Relaxed point defects in Hg5Cd11P32 (P1)

Each is one defect in a periodic cell, named by the atoms that it adds and removes. Nearby atoms may have rearranged, and its site needn't be the most stable one. Unless it was free, the lattice is the bulk crystal's, which may come from another functional.

Hg in place of one Cd atom (Cd10Hg6P32, charge -4), loosely relaxed in r2SCAN+rVV10:
48
Lattice="-0.0167 -0.002 9.8882 10.3093 -0.0013 0.0006 -0.0014 10.8145 -0.0022" pbc="T T T"
P 7.267 2.618 0.13
P 2.069 2.582 0.188
P 2.166 7.953 0.192
P 8.279 0.996 1.148
P 8.316 6.442 1.142
P 3.061 0.989 1.247
P 3.212 6.47 1.348
Cd 6.492 9.988 1.415
Cd 1.187 9.979 1.469
Cd 1.39 4.705 1.633
Cd 6.452 4.679 1.617
Hg 5.334 7.106 2.859
Hg 9.107 1.893 3.331
Hg 8.981 7.431 3.429
Cd 3.837 1.9 3.493
P 5.674 3.641 3.831
P 0.462 3.787 3.8
P 0.532 9.201 3.803
P 5.677 9.592 3.781
P 4.612 5.245 4.831
P 9.777 5.354 4.947
P 2.202 8.227 4.858
P 9.809 10.757 4.926
P 1.993 2.834 5.045
P 7.315 2.763 5.017
P 7.156 8.511 4.955
P 4.611 0.076 5.106
P 3.086 4.371 6.145
P 8.187 4.377 6.155
P 3.029 9.744 6.17
P 8.283 9.884 6.212
Cd 1.413 6.317 6.399
Cd 6.44 6.329 6.354
Cd 1.301 0.802 6.535
Cd 6.564 0.885 6.589
Hg 8.807 7.578 7.473
Hg 3.762 3.462 8.356
Hg 9.061 3.522 8.36
Cd 3.867 8.863 8.399
P 5.628 7.004 8.738
P 0.69 7.056 8.74
P 0.502 1.673 8.777
P 5.65 1.732 8.78
P 9.72 0.054 9.681
P 4.627 0.146 9.815
P 4.581 5.473 9.83
P 9.937 5.53 9.846
P 7.283 7.971 9.859

Hg in place of one P atom (Cd11Hg6P31, charge +1), relaxed in r2SCAN+rVV10:
48
Lattice="-0.0167 -0.002 9.8882 10.3093 -0.0013 0.0006 -0.0014 10.8145 -0.0022" pbc="T T T"
P 2.108 2.609 0.041
P 7.246 2.588 0
Hg 4.518 5.857 0.024
P 2.059 7.96 0.137
P 8.243 1.021 1.139
P 8.25 6.473 1.109
P 3.084 1.052 1.183
Cd 1.086 4.47 1.502
P 2.686 6.412 1.518
Cd 6.46 10.008 1.478
Cd 1.297 10.06 1.507
Cd 6.702 4.517 1.62
Cd 9.123 7.327 3.337
Cd 3.871 1.875 3.437
Hg 9.01 1.87 3.369
Hg 3.902 7.403 3.455
P 5.641 3.726 3.748
P 0.559 9.175 3.75
P 5.669 9.187 3.733
P 0.496 3.669 3.784
P 4.691 5.321 4.842
P 9.82 5.267 4.825
P 7.301 8.287 4.892
P 4.66 10.705 4.901
P 9.851 10.722 4.855
P 7.23 2.826 4.97
P 2.102 2.852 5.031
P 2.082 8.283 5.049
P 8.26 4.384 6.078
P 3.102 4.478 6.096
P 8.28 9.813 6.089
P 3.098 9.819 6.179
Cd 6.588 6.26 6.276
Cd 6.505 0.806 6.437
Cd 1.268 6.26 6.437
Cd 1.322 0.829 6.463
Hg 3.826 3.232 8.108
Hg 9.023 3.418 8.231
Hg 9.128 8.868 8.246
P 5.896 7.21 8.442
Cd 3.932 8.857 8.373
P 5.658 1.603 8.695
P 0.515 1.673 8.698
P 0.516 7.043 8.719
P 9.732 5.483 9.735
P 4.609 0.1 9.827
P 9.802 0.12 9.784
P 7.285 8.046 9.869

Hg in place of one P atom (Cd11Hg6P31, charge +3), relaxed in r2SCAN+rVV10:
48
Lattice="-0.0167 -0.002 9.8882 10.3093 -0.0013 0.0006 -0.0014 10.8145 -0.0022" pbc="T T T"
P 7.29 2.543 0.113
P 7.334 7.946 0.059
P 1.886 8.109 0.052
P 3.184 1.017 1.156
P 8.304 0.982 1.208
Hg 3.251 6.34 1.166
P 8.305 6.412 1.218
Cd 1.067 4.248 1.512
Cd 6.539 9.977 1.504
Cd 6.608 4.56 1.6
Cd 1.323 10.137 1.607
Cd 3.935 1.855 3.438
Hg 9.035 1.887 3.417
Cd 9.113 7.292 3.437
P 0.526 3.685 3.846
P 5.734 3.694 3.779
Hg 4.06 7.316 3.751
P 0.546 9.132 3.753
P 5.739 9.195 3.756
P 4.694 5.196 4.921
P 9.826 5.266 4.9
P 4.702 10.7 4.905
P 9.867 10.694 4.883
P 2.119 2.778 5.031
P 7.294 8.244 4.984
P 2.079 8.26 5.046
P 7.286 2.813 5.061
P 3.095 4.361 6.141
P 8.321 9.782 6.107
P 8.281 4.387 6.177
P 3.139 9.78 6.154
Cd 1.323 6.218 6.449
Cd 6.531 6.265 6.422
Cd 1.35 0.784 6.491
Cd 6.531 0.783 6.47
Hg 3.981 3.318 8.2
Hg 9.017 8.942 8.331
Hg 9.033 3.446 8.356
Cd 3.818 8.888 8.4
P 5.752 1.587 8.721
P 0.536 1.662 8.704
P 0.495 7.076 8.704
P 5.732 7.055 8.738
P 4.991 5.308 9.64
P 4.705 0.059 9.83
P 9.849 0.114 9.833
P 9.806 5.512 9.842
P 2.179 2.565 9.884

Hg in place of one P atom (Cd11Hg6P31, charge +2, atomic moments summing to 0.5 μB), relaxed in r2SCAN+rVV10:
48
Lattice="-0.0167 -0.002 9.8882 10.3093 -0.0013 0.0006 -0.0014 10.8145 -0.0022" pbc="T T T"
P 2.112 2.611 0.021
Hg 4.529 5.796 0.003
P 7.292 8.037 -0.001
P 2.052 7.977 0.113
P 8.239 1.034 1.143
P 8.266 6.451 1.107
P 3.076 1.061 1.183
Cd 1.119 4.461 1.497
P 2.69 6.451 1.487
Cd 6.468 10.026 1.505
Cd 1.293 10.075 1.512
Cd 6.719 4.494 1.637
Cd 9.121 7.299 3.346
Cd 3.874 1.886 3.424
Hg 9.004 1.887 3.365
Hg 3.896 7.384 3.442
P 0.542 9.161 3.744
P 5.667 9.16 3.747
P 0.509 3.661 3.784
P 5.64 3.73 3.757
P 9.835 5.261 4.828
P 4.68 5.322 4.852
P 7.3 8.28 4.911
P 4.656 10.707 4.878
P 9.835 10.721 4.856
P 2.112 2.843 5.028
P 7.23 2.829 4.974
P 2.073 8.28 5.043
P 8.266 4.387 6.075
P 3.095 4.471 6.104
P 8.261 9.827 6.094
P 3.103 9.815 6.16
Cd 6.576 6.241 6.291
Cd 6.484 0.817 6.432
Cd 1.272 6.256 6.446
Cd 1.315 0.824 6.461
Hg 3.842 3.204 8.084
Hg 9.032 3.409 8.221
Hg 9.129 8.911 8.251
Cd 3.938 8.907 8.372
P 5.895 7.241 8.458
P 5.665 1.592 8.702
P 0.511 1.67 8.696
P 0.49 7.066 8.716
P 9.747 5.474 9.736
P 9.798 0.128 9.802
P 4.614 0.106 9.853
P 7.232 2.593 9.879

Cd in place of one P atom (Cd12Hg5P31, charge +1), relaxed in r2SCAN+rVV10:
48
Lattice="-0.0167 -0.002 9.8882 10.3093 -0.0013 0.0006 -0.0014 10.8145 -0.0022" pbc="T T T"
P 7.249 2.586 0.002
P 2.1 2.62 0.055
P 2.076 7.956 0.127
P 8.244 1.015 1.138
P 8.238 6.478 1.107
P 3.081 1.058 1.187
Cd 1.099 4.508 1.521
P 2.736 6.41 1.491
Cd 6.455 10.004 1.471
Cd 1.303 10.051 1.498
Cd 6.737 4.499 1.657
Cd 9.123 7.331 3.331
Cd 3.867 1.872 3.442
Hg 9.01 1.87 3.369
Hg 3.907 7.406 3.447
P 0.56 9.177 3.746
P 5.671 9.193 3.732
P 0.493 3.673 3.787
P 5.638 3.72 3.762
P 4.692 5.325 4.845
P 9.815 5.272 4.826
P 7.305 8.293 4.886
P 4.661 10.707 4.903
P 9.852 10.723 4.856
P 7.234 2.827 4.98
P 2.099 2.857 5.033
P 2.085 8.286 5.043
P 8.254 4.394 6.083
P 3.099 4.485 6.096
P 8.283 9.81 6.09
P 3.095 9.823 6.176
Cd 6.585 6.278 6.283
Cd 6.508 0.802 6.441
Cd 1.263 6.269 6.436
Cd 1.321 0.833 6.465
Hg 3.826 3.236 8.111
Hg 9.024 3.429 8.236
Hg 9.125 8.866 8.256
P 5.858 7.216 8.439
Cd 3.913 8.861 8.372
P 5.657 1.604 8.698
P 0.515 1.682 8.702
P 0.518 7.045 8.725
P 9.732 5.486 9.745
P 4.602 0.105 9.825
P 9.807 0.122 9.782
Cd 4.503 5.718 9.841
P 7.263 8.038 9.86

Cd in place of one P atom (Cd12Hg5P31, charge +3), relaxed in r2SCAN+rVV10:
48
Lattice="-0.0167 -0.002 9.8882 10.3093 -0.0013 0.0006 -0.0014 10.8145 -0.0022" pbc="T T T"
P 7.295 2.579 0.114
P 1.961 8.061 0.128
P 3.175 1.069 1.125
P 8.318 1.015 1.187
Cd 3.356 6.28 1.192
P 8.306 6.493 1.205
Cd 0.998 4.253 1.47
Cd 6.526 10.033 1.465
Cd 1.346 10.138 1.54
Cd 6.652 4.614 1.602
Cd 3.921 1.892 3.405
Hg 9.015 1.909 3.414
Cd 9.14 7.379 3.417
P 5.719 3.735 3.747
Hg 4.06 7.396 3.72
P 0.564 9.22 3.735
P 5.746 9.272 3.737
P 0.522 3.732 3.828
P 4.676 5.251 4.875
P 9.829 5.326 4.871
P 4.701 10.761 4.902
P 9.883 10.761 4.89
P 2.117 2.825 5.003
P 7.272 2.873 5.042
P 2.073 8.309 5.032
P 7.309 8.326 4.958
P 3.092 4.415 6.106
P 8.271 4.455 6.147
P 3.155 9.807 6.149
P 8.326 9.853 6.105
Cd 1.319 6.259 6.447
Cd 6.519 6.352 6.364
Cd 1.381 0.824 6.491
Cd 6.536 0.845 6.459
Hg 3.989 3.382 8.165
Hg 8.996 3.486 8.324
Hg 9.135 8.958 8.279
Cd 3.796 8.906 8.409
P 5.754 1.639 8.706
P 0.527 1.719 8.679
P 0.54 7.103 8.707
P 5.747 7.092 8.727
P 5.075 5.3 9.578
P 4.693 0.114 9.793
P 9.864 0.158 9.812
P 2.181 2.624 9.845
P 9.779 5.568 9.811
P 7.338 8.007 9.879

Cd in place of one P atom (Cd12Hg5P31, charge +5), loosely relaxed in r2SCAN+rVV10:
48
Lattice="-0.0167 -0.002 9.8882 10.3093 -0.0013 0.0006 -0.0014 10.8145 -0.0022" pbc="T T T"
P 7.244 2.576 0.109
P 4.683 5.381 0.065
P 7.313 7.992 0.104
P 8.277 0.948 1.104
P 3.222 1.026 1.099
P 3.058 6.352 1.158
P 8.31 6.431 1.205
Cd 1.301 4.528 1.418
Cd 6.468 10.03 1.412
Cd 1.45 9.97 1.481
Cd 6.545 4.577 1.684
Hg 9.43 1.689 3.137
Hg 3.945 7.51 3.152
Cd 3.961 1.854 3.38
Cd 9.191 7.204 3.441
P 5.757 9.212 3.635
P 0.529 3.668 3.663
P 0.619 9.059 3.694
P 6.087 3.861 4.163
P 9.95 10.63 4.833
P 4.749 10.697 4.821
P 2.136 2.799 4.904
P 9.675 5.02 4.892
P 2.182 8.141 4.938
P 7.302 8.26 4.898
P 4.666 5.267 4.974
P 7.831 4.078 5.516
P 8.331 9.806 6.037
P 3.048 4.382 6.074
P 3.215 9.696 6.054
Cd 5.55 7.223 6.345
Cd 1.459 0.757 6.356
Cd 1.237 6.171 6.407
Cd 6.503 0.651 6.521
Cd 7.476 5.267 7.755
Hg 3.891 3.525 8.292
Hg 9.023 8.906 8.269
Cd 3.878 8.899 8.364
P 0.646 1.471 8.632
P 5.729 1.739 8.617
Hg 9.29 3.243 8.622
P 0.506 7.103 8.615
P 5.801 6.861 8.859
P 4.73 0.137 9.684
P 9.75 5.566 9.705
P 9.871 -0.002 9.81
P 2.127 2.525 9.871
P 2.104 7.925 9.886

Cd in place of one P atom (Cd12Hg5P31, charge +2, atomic moments summing to 0.5 μB), relaxed in r2SCAN+rVV10:
48
Lattice="-0.0167 -0.002 9.8882 10.3093 -0.0013 0.0006 -0.0014 10.8145 -0.0022" pbc="T T T"
P 2.105 2.622 0.035
P 2.068 7.972 0.107
P 8.239 1.029 1.14
P 8.258 6.456 1.103
P 3.074 1.067 1.185
Cd 1.125 4.495 1.513
P 2.728 6.452 1.472
Cd 6.467 10.013 1.49
Cd 1.297 10.071 1.502
Cd 6.766 4.477 1.68
Cd 9.122 7.304 3.339
Cd 3.869 1.883 3.43
Hg 9.003 1.886 3.364
Hg 3.905 7.39 3.437
P 0.546 9.16 3.738
P 5.674 9.167 3.745
P 0.505 3.668 3.788
P 5.635 3.723 3.77
P 9.83 5.269 4.83
P 4.685 5.329 4.854
P 7.307 8.285 4.907
P 4.662 10.712 4.882
P 9.843 10.724 4.85
P 7.235 2.833 4.982
P 2.109 2.851 5.031
P 2.081 8.285 5.035
P 8.259 4.402 6.079
P 3.092 4.484 6.1
P 8.273 9.826 6.094
P 3.105 9.823 6.157
Cd 6.572 6.264 6.306
Cd 6.494 0.813 6.436
Cd 1.267 6.274 6.443
Cd 1.316 0.827 6.462
Hg 3.834 3.204 8.081
Hg 9.03 3.425 8.225
Hg 9.112 8.908 8.264
Cd 3.929 8.909 8.368
P 5.843 7.21 8.475
P 5.662 1.596 8.702
P 0.51 1.682 8.695
P 0.491 7.076 8.724
P 9.749 5.478 9.742
P 4.609 0.112 9.85
P 9.802 0.133 9.795
Cd 4.488 5.635 9.833
P 7.234 2.593 9.88
P 7.255 8.022 9.875

Cd in place of one P atom (Cd12Hg5P31, charge +4, atomic moments summing to 0.5 μB), relaxed in r2SCAN+rVV10:
48
Lattice="-0.0167 -0.002 9.8882 10.3093 -0.0013 0.0006 -0.0014 10.8145 -0.0022" pbc="T T T"
P 2.161 2.549 0.023
P 2.149 7.953 -0.002
P 7.342 7.957 0.026
P 7.259 2.571 0.104
P 4.705 5.383 0.078
P 8.295 0.94 1.097
P 3.243 1.047 1.146
P 3.105 6.391 1.158
P 8.324 6.439 1.198
Cd 6.496 9.987 1.373
Cd 1.372 4.558 1.511
Cd 1.452 9.996 1.501
Cd 6.58 4.577 1.694
Hg 9.446 1.727 3.125
Hg 3.942 7.524 3.181
Cd 4.096 1.98 3.4
Cd 9.143 7.154 3.494
P 5.769 9.228 3.633
P 0.549 3.685 3.725
P 0.587 9.043 3.693
P 6.027 3.859 4.095
P 9.947 10.641 4.82
P 4.748 10.717 4.802
P 2.172 2.793 4.927
P 9.571 4.97 4.914
P 4.628 5.323 4.894
P 2.154 8.146 4.944
P 7.289 8.279 4.929
P 7.823 3.703 5.465
P 3.211 9.712 6.038
P 8.339 9.828 6.048
P 3.063 4.404 6.075
Cd 5.456 7.284 6.323
Cd 1.441 0.78 6.38
Cd 1.181 6.127 6.393
Cd 6.524 0.704 6.488
Cd 7.089 4.934 7.558
Hg 9.081 8.893 8.25
Hg 3.885 3.533 8.3
Cd 3.88 8.934 8.358
P 0.627 1.553 8.649
P 5.738 1.739 8.626
P 0.544 7.086 8.635
Hg 9.317 3.429 8.681
P 5.845 6.789 8.807
P 4.728 0.147 9.705
P 9.892 0.027 9.79
P 9.868 5.588 9.826

P in place of one Hg atom (Cd11Hg4P33, charge +3), relaxed in r2SCAN+rVV10:
48
Lattice="-0.0167 -0.002 9.8882 10.3093 -0.0013 0.0006 -0.0014 10.8145 -0.0022" pbc="T T T"
P 1.996 2.489 -0.001
P 7.4 8.047 0.026
P 7.292 2.553 0.097
P 2.115 8.06 0.058
P 3.101 6.44 1.12
P 8.224 0.917 1.166
P 3.074 1.042 1.192
P 8.358 6.477 1.184
Cd 1.298 4.599 1.398
Cd 6.507 4.665 1.511
Cd 1.433 9.986 1.636
Cd 6.425 9.985 1.604
Hg 9.104 1.974 3.305
Cd 3.958 1.912 3.408
Hg 3.885 7.269 3.382
Cd 9.101 7.265 3.471
P 0.584 3.746 3.716
P 5.712 3.758 3.741
P 0.513 9.12 3.786
P 5.751 9.062 3.832
P 7.279 2.807 4.949
P 9.853 5.241 4.868
P 4.705 5.302 4.892
P 4.732 10.68 4.852
P 9.853 10.656 4.95
P 2.146 2.868 4.98
P 2.139 8.268 4.99
P 7.335 8.195 5.088
P 8.29 4.343 6.11
P 3.098 4.444 6.143
P 3.171 9.804 6.109
P 8.264 9.867 6.148
Cd 1.451 0.838 6.394
Cd 1.301 6.312 6.434
Cd 6.419 0.904 6.489
Cd 6.527 6.159 6.463
Hg 8.985 3.263 8.222
Hg 3.846 3.42 8.301
Cd 3.926 8.936 8.345
P 0.459 1.48 8.623
P 5.729 7.123 8.637
P 9.047 8.91 8.583
P 0.413 7.212 8.731
P 5.656 1.659 8.775
P 9.733 5.535 9.687
P 4.712 5.582 9.766
P 4.644 0.104 9.875
P 9.816 10.754 9.883

P in place of one Hg atom (Cd11Hg4P33, charge +2, atomic moments summing to 0.5 μB), relaxed in r2SCAN+rVV10:
48
Lattice="-0.0167 -0.002 9.8882 10.3093 -0.0013 0.0006 -0.0014 10.8145 -0.0022" pbc="T T T"
P 7.288 2.541 0.063
P 2.158 8.035 0.075
P 7.457 8.011 0.125
P 9.852 10.742 0.075
P 3.134 6.406 1.122
P 8.219 0.941 1.186
P 3.126 1.05 1.177
P 8.36 6.378 1.237
Cd 1.328 4.566 1.412
Cd 6.484 4.609 1.508
Cd 1.514 9.982 1.637
Cd 6.421 9.999 1.568
Hg 9.105 2 3.325
Cd 3.915 1.934 3.433
Hg 3.848 7.261 3.388
Cd 9.111 7.281 3.466
P 0.574 3.789 3.738
P 5.679 3.78 3.76
P 0.542 9.125 3.756
P 5.657 9.081 3.756
P 4.687 10.687 4.831
P 9.84 10.707 4.816
P 4.684 5.324 4.914
P 9.85 5.282 4.9
P 7.266 2.84 4.954
P 2.11 2.884 5.018
P 2.112 8.256 5.013
P 7.288 8.251 4.973
P 8.251 9.881 6.015
P 8.272 4.377 6.117
P 3.146 9.808 6.114
P 3.077 4.467 6.165
Cd 1.367 0.807 6.374
Cd 6.452 0.865 6.431
Cd 6.538 6.25 6.43
Cd 1.266 6.339 6.501
Hg 9.01 3.252 8.2
Hg 3.867 3.394 8.271
Cd 3.95 8.91 8.33
P 0.452 1.444 8.651
P 5.676 1.643 8.719
P 5.794 7.138 8.672
P 9.072 8.865 8.7
P 0.407 7.209 8.818
P 9.754 5.489 9.733
P 4.744 5.577 9.746
P 4.659 0.102 9.829
P 1.998 2.47 9.878

P in place of one Hg atom (Cd11Hg4P33, charge -2, atomic moments summing to 0.5 μB), loosely relaxed in r2SCAN+rVV10:
48
Lattice="-0.0167 -0.002 9.8882 10.3093 -0.0013 0.0006 -0.0014 10.8145 -0.0022" pbc="T T T"
P 7.243 2.569 0.031
P 4.622 5.447 0.05
P 2.018 7.899 0.02
P 2.133 2.585 0.074
P 7.283 7.801 0.118
P 8.308 1.027 1.134
P 3.129 1.035 1.206
P 8.303 6.238 1.293
P 3.085 6.439 1.264
Cd 1.321 9.991 1.329
Cd 6.567 9.989 1.441
Cd 1.313 4.63 1.475
Cd 6.447 4.496 1.581
Hg 9.144 2.033 3.272
Cd 9.174 7.353 3.401
Cd 3.907 1.917 3.488
Hg 3.973 7.302 3.452
P 0.661 9.2 3.649
P 5.711 9.205 3.71
P 0.592 3.828 3.769
P 5.684 3.766 3.87
P 9.925 10.782 4.684
P 9.859 5.322 4.897
P 7.359 8.354 4.902
P 4.769 10.736 4.91
P 7.324 2.812 5.012
P 4.784 5.357 5.017
P 2.149 8.307 5.009
P 2.125 2.936 5.067
P 8.302 4.384 6.126
P 3.168 9.843 6.146
P 8.552 9.759 6.066
P 3.108 4.533 6.19
Cd 1.32 0.845 6.425
Cd 6.729 0.698 6.504
Cd 1.233 6.385 6.537
Cd 6.742 6.406 6.562
P 8.396 8.077 8.193
Hg 9.064 3.437 8.308
Hg 3.892 3.453 8.309
Cd 3.828 8.851 8.407
P 5.681 1.624 8.663
P 0.535 1.653 8.714
P 0.137 7.27 8.678
P 5.582 6.976 8.805
P 9.748 0.07 9.674
P 4.668 0.101 9.818
P 9.783 5.492 9.783

P in place of one Cd atom (Cd10Hg5P33, charge +3), relaxed in r2SCAN+rVV10:
48
Lattice="-0.0167 -0.002 9.8882 10.3093 -0.0013 0.0006 -0.0014 10.8145 -0.0022" pbc="T T T"
P 7.261 2.571 0.018
P 9.953 5.395 -0.001
P 7.308 7.876 0.118
P 2.026 7.92 0.214
P 8.232 0.949 1.095
P 3.017 6.268 1.212
P 3.028 1.196 1.253
P 8.326 6.34 1.27
P 1.329 4.588 1.363
Cd 6.512 4.549 1.533
Cd 6.412 9.976 1.487
Cd 1.307 10.118 1.581
Hg 8.848 1.712 3.379
Cd 9.094 7.378 3.439
Cd 4.012 1.877 3.467
Hg 3.861 7.263 3.486
P 0.509 3.678 3.651
P 5.738 3.731 3.774
P 5.656 9.109 3.754
P 0.535 9.216 3.79
P 9.93 5.327 4.778
P 2.115 2.901 4.881
P 4.728 5.277 4.892
P 4.693 10.67 4.896
P 7.293 2.849 5.036
P 7.252 8.231 5.003
P 2.086 8.3 5.047
P 9.844 10.735 4.959
P 3.086 4.449 6.072
P 8.353 4.458 6.051
P 3.135 9.813 6.19
P 8.259 9.787 6.153
Cd 1.35 6.275 6.439
Cd 6.494 0.807 6.47
Cd 1.391 0.876 6.493
Cd 6.504 6.251 6.49
Hg 4.036 3.441 8.115
Hg 8.959 3.371 8.175
Hg 9.026 8.755 8.311
Cd 3.858 8.884 8.474
P 5.648 1.629 8.712
P 0.586 6.977 8.746
P 0.481 1.729 8.754
P 5.66 7.001 8.782
P 9.844 0.089 9.785
P 4.644 5.391 9.827
P 4.525 0.196 9.877
P 2.076 2.766 9.884

P in place of one Cd atom (Cd10Hg5P33, charge +2, atomic moments summing to 0.5 μB), loosely relaxed in r2SCAN+rVV10:
48
Lattice="-0.0167 -0.002 9.8882 10.3093 -0.0013 0.0006 -0.0014 10.8145 -0.0022" pbc="T T T"
P 4.566 0.204 0.011
P 7.269 2.566 0.08
P 7.349 7.883 0.145
P 2.058 7.969 0.139
P 3.012 6.268 1.101
P 8.256 0.968 1.166
P 3.014 1.219 1.221
P 1.376 4.617 1.23
P 8.398 6.318 1.231
Cd 6.447 9.99 1.512
Cd 6.533 4.58 1.553
Cd 1.322 10.104 1.572
Hg 8.965 1.829 3.413
Hg 3.816 7.221 3.398
Cd 3.926 1.905 3.481
Cd 9.101 7.283 3.471
P 5.632 9.085 3.724
P 0.474 3.648 3.847
P 5.706 3.728 3.773
P 0.515 9.176 3.771
P 4.689 5.284 4.871
P 9.859 5.27 4.92
P 4.665 10.653 4.857
P 9.826 10.7 4.936
P 2.094 2.841 5.033
P 7.254 2.838 5.05
P 7.227 8.215 4.977
P 2.086 8.259 5
P 3.109 4.434 6.116
P 8.229 4.447 6.144
P 8.23 9.772 6.129
P 3.134 9.76 6.156
Cd 1.364 6.258 6.432
Cd 1.369 0.787 6.51
Cd 6.462 0.791 6.453
Cd 6.436 6.274 6.483
Hg 4.094 3.448 8.148
Hg 8.951 3.399 8.245
Hg 9.002 8.82 8.312
Cd 3.905 8.927 8.448
P 5.692 1.622 8.736
P 0.464 1.719 8.725
P 0.591 7.081 8.677
P 5.698 7.056 8.783
P 9.838 0.108 9.81
P 2.102 2.764 9.797
P 4.701 5.423 9.8
P 10.011 5.438 9.785

P in place of one Cd atom (Cd10Hg5P33, charge -2, atomic moments summing to 0.5 μB), loosely relaxed in r2SCAN+rVV10:
48
Lattice="-0.0167 -0.002 9.8882 10.3093 -0.0013 0.0006 -0.0014 10.8145 -0.0022" pbc="T T T"
P 4.787 0.031 0.108
P 2.121 2.459 0.098
P 7.303 2.562 0.083
P 2.119 7.911 0.073
P 8.509 6.399 1.089
P 3.086 0.89 1.249
P 8.307 0.992 1.17
P 3.153 6.359 1.189
Cd 1.323 4.545 1.486
Cd 6.666 4.688 1.536
Cd 6.813 9.755 1.628
Cd 1.225 9.854 1.595
Hg 9.087 1.936 3.348
P 8.434 8.058 3.312
Cd 3.903 1.886 3.431
Hg 3.831 7.459 3.376
P 5.687 3.749 3.702
P 0.544 3.734 3.766
P 0.152 8.974 3.751
P 5.603 9.281 3.864
P 9.749 5.327 4.707
P 4.665 5.296 4.825
P 9.794 10.73 4.865
P 2.113 2.817 5.023
P 7.251 2.839 4.952
P 2.034 8.317 4.983
P 4.58 10.763 5.029
P 7.262 8.436 5.077
P 3.136 4.384 6.135
P 8.306 4.387 6.062
Cd 1.309 6.222 6.268
P 3.07 9.747 6.258
P 8.3 9.994 6.262
Cd 1.326 0.776 6.441
Cd 6.537 6.228 6.352
Cd 6.432 0.938 6.509
Hg 9.058 3.378 8.237
Hg 9.142 8.766 8.269
Hg 3.872 3.418 8.365
Cd 3.964 8.91 8.478
P 0.632 6.983 8.603
P 5.682 6.981 8.632
P 0.543 1.571 8.706
P 5.669 1.596 8.823
P 9.913 5.392 9.637
P 9.83 0.044 9.813
P 4.722 5.454 9.826
P 7.346 7.827 9.817
